Relaxed surfaces of Cs3Li2GeAsP2 (P-1)

Miller indices refer to the conventional cell with roughly a = 6.4 Å, b = 10.0 Å, c = 8.2 Å, alpha = 89.8°, beta = 89.5°, gamma = 71.4°. A slab's termination, or an adsorbate's site, needn't be the most stable one. Unless it was free, the lattice is the bulk crystal's, which may come from another functional.

A (001) slab (4 As, 12 Cs, 4 Ge, 8 Li and 8 P atoms), relaxed in r2SCAN+rVV10:
36
Lattice="6.394 0 0 -3.1222 9.5088 0 0 0 30.4682" pbc="T T F"
Cs -1.379 9.468 8.158
Cs 4.702 3.235 8.3
Cs 1.53 6.33 8.365
As 1.5 3.044 9.787
P -1.687 6.484 9.878
P 1.979 9.499 9.932
Li 3.246 1.519 11.135
Ge -0.005 1.656 11.135
Li 3.285 4.692 11.148
Li -0.01 4.812 11.136
Ge 3.297 7.853 11.138
Li 0.039 7.988 11.144
P 1.331 0.008 12.346
P 4.967 3.022 12.406
As 1.778 6.463 12.489
Cs 1.725 3.159 13.916
Cs -1.444 6.288 13.959
Cs 4.743 0.038 14.067
Cs -1.406 9.458 16.401
Cs 4.781 3.208 16.509
Cs 1.612 6.337 16.552
As 1.559 3.033 17.979
P -1.631 6.474 18.062
P 2.006 9.488 18.122
Li 3.298 1.508 19.324
Ge 0.039 1.643 19.33
Li 3.347 4.684 19.332
Li 0.052 4.804 19.32
Ge 3.342 7.84 19.333
Li 0.091 7.977 19.334
P -1.764 9.506 20.537
P 5.024 3.012 20.59
As 1.837 6.452 20.682
Cs 1.806 3.166 22.103
Cs -1.365 6.261 22.168
Cs 4.715 0.028 22.31

A (010) slab (4 As, 12 Cs, 4 Ge, 8 Li and 8 P atoms), relaxed in r2SCAN+rVV10:
36
Lattice="6.394 0 0 0.0651 8.2493 0 0 0 35.4911" pbc="T T F"
Cs 4.613 2.032 7.567
P 1.384 0.959 8.419
Li 3.013 8.232 10.03
Ge 0.322 0.139 10.169
As 4.879 1.294 11.204
Cs 4.761 5.464 11.221
Cs 1.715 3.095 11.346
P 1.482 6.85 11.448
Li 3.179 8.232 12.989
Li 0.072 8.233 13.128
Cs 4.844 2.798 14.53
Cs 1.515 5.375 14.645
P 1.69 1.299 14.726
As 4.684 6.884 14.701
Ge 3.106 0.01 16.08
Li 6.361 0.018 16.222
P 4.444 1.215 17.721
Cs 1.46 2.947 17.714
Cs 4.849 5.332 17.777
P 1.865 7.064 17.77
Li 6.278 0.012 19.269
Ge 3.139 0.02 19.411
As 1.626 1.395 20.79
Cs 4.794 2.904 20.846
P 4.62 6.979 20.765
Cs 1.465 5.481 20.961
Li 6.238 0.046 22.363
Li 3.13 0.046 22.502
P 4.828 1.429 24.043
Cs 4.594 5.184 24.145
Cs 1.549 2.815 24.27
As 1.431 6.984 24.287
Ge 5.987 8.139 25.322
Li 3.296 0.046 25.461
P 4.926 7.319 27.072
Cs 1.697 6.247 27.925

A (001) slab (6 As, 18 Cs, 6 Ge, 12 Li and 12 P atoms), relaxed in r2SCAN+rVV10 with the first 18 atoms held:
54
Lattice="6.394 0 0 -3.1222 9.5088 0 0 0 38.7176" pbc="T T F"
Cs -1.402 9.454 16.439
Cs 4.794 3.204 16.528
Cs 1.617 6.344 16.571
As 1.575 3.049 17.983
P -1.619 6.452 18.069
P 1.997 9.489 18.139
Li 3.306 1.517 19.359
Ge 0.052 1.655 19.36
Li 3.347 4.668 19.362
Li 0.054 4.815 19.356
Ge 3.35 7.828 19.358
Li 0.096 7.967 19.359
P 5.021 3.031 20.649
P -1.717 9.503 20.578
As 1.827 6.434 20.735
Cs 1.785 3.139 22.146
Cs -1.392 6.28 22.19
Cs 4.804 0.03 22.278
Cs -1.379 9.468 8.158
Cs 4.702 3.235 8.3
Cs 1.53 6.33 8.365
As 1.5 3.044 9.787
P -1.687 6.484 9.878
P 1.979 9.499 9.932
Li 3.246 1.519 11.135
Ge -0.005 1.656 11.135
Li 3.285 4.692 11.148
Li -0.01 4.812 11.136
Ge 3.297 7.853 11.138
Li 0.039 7.988 11.144
P 1.331 0.008 12.346
P 4.967 3.022 12.406
As 1.778 6.463 12.489
Cs 1.725 3.159 13.916
Cs -1.444 6.288 13.959
Cs 4.743 0.038 14.067
Cs -1.341 9.445 24.651
Cs 4.846 3.195 24.758
Cs 1.677 6.325 24.802
As 1.624 3.02 26.229
P -1.566 6.461 26.311
P 2.071 9.475 26.371
Li 3.363 1.495 27.574
Ge 0.105 1.631 27.58
Li 3.412 4.671 27.582
Li 0.117 4.791 27.57
Ge 3.407 7.827 27.582
Li 0.156 7.964 27.583
P 5.089 2.999 28.839
P -1.699 9.493 28.786
As 1.902 6.439 28.931
Cs 1.872 3.153 30.352
Cs -1.3 6.248 30.417
Cs 4.78 0.015 30.56
